Relaxed structures from a DFT study of the reaction H2* → 2 H* on Mo(110) precovered with 10.7 F per nm²

They can include metastable forms and reference structures, such as a clean host or a free molecule. Learned potentials proposed many of the starting structures, and made any amorphous part.

A slab (F12Mo64), relaxed in rev-vdW-DF2 with the first 32 atoms held:
76
Lattice="10.9074 0 0 -3.6358 10.2836 0 0 0 22.5" pbc="T T F"
Mo 0 0 6
Mo 2.727 0 6
Mo 5.454 0 6
Mo 8.181 0 6
Mo -0.909 2.571 6
Mo 1.818 2.571 6
Mo 4.545 2.571 6
Mo 7.272 2.571 6
Mo -1.818 5.142 6
Mo 0.909 5.142 6
Mo 3.636 5.142 6
Mo 6.363 5.142 6
Mo -2.727 7.713 6
Mo 0 7.713 6
Mo 2.727 7.713 6
Mo 5.454 7.713 6
Mo 0.909 1.285 8.226
Mo 3.636 1.285 8.226
Mo 6.363 1.285 8.226
Mo 9.089 1.285 8.226
Mo 0 3.856 8.226
Mo 2.727 3.856 8.226
Mo 5.454 3.856 8.226
Mo 8.181 3.856 8.226
Mo -0.909 6.427 8.226
Mo 1.818 6.427 8.226
Mo 4.545 6.427 8.226
Mo 7.272 6.427 8.226
Mo -1.818 8.998 8.226
Mo 0.909 8.998 8.226
Mo 3.636 8.998 8.226
Mo 6.363 8.998 8.226
Mo -0.908 2.572 10.447
Mo -1.801 5.138 10.419
Mo 0.899 5.124 10.444
Mo 3.637 5.147 10.416
Mo 6.366 5.169 10.437
Mo -3.606 10.274 10.44
Mo 1.854 10.258 10.421
Mo 4.581 10.281 10.43
Mo 1.828 2.565 10.468
Mo 4.561 2.568 10.471
Mo 7.284 2.583 10.454
Mo 0.01 7.694 10.505
Mo 8.157 7.737 10.489
Mo -0.884 10.262 10.487
Mo 2.738 7.698 10.571
Mo 5.429 7.732 10.565
Mo 3.849 1.117 12.646
Mo 6.513 1.223 12.562
Mo 0.986 1.327 12.588
Mo 9.273 1.251 12.579
Mo 2.711 3.796 12.592
Mo 5.37 3.838 12.596
Mo 8.128 3.9 12.617
Mo 7.348 6.279 12.615
Mo -0.987 6.452 12.633
Mo -0.014 3.842 12.654
Mo 1.908 6.206 12.663
Mo 4.538 6.242 12.72
Mo -1.868 8.903 12.711
Mo 0.948 9.067 12.727
Mo 3.636 9.181 12.784
Mo 6.364 9.164 12.772
F 6.648 2.915 14.04
F 2.268 0.513 14.06
F 3.949 2.906 14.07
F 1.254 3.01 14.117
F 9.357 2.959 14.082
F 0.23 5.56 14.118
F -0.47 8.149 14.129
F 6.059 6.538 14.21
F 3.222 6.421 14.324
F 2.226 8.818 14.321
F 4.969 8.92 14.333
F 7.703 8.899 14.334
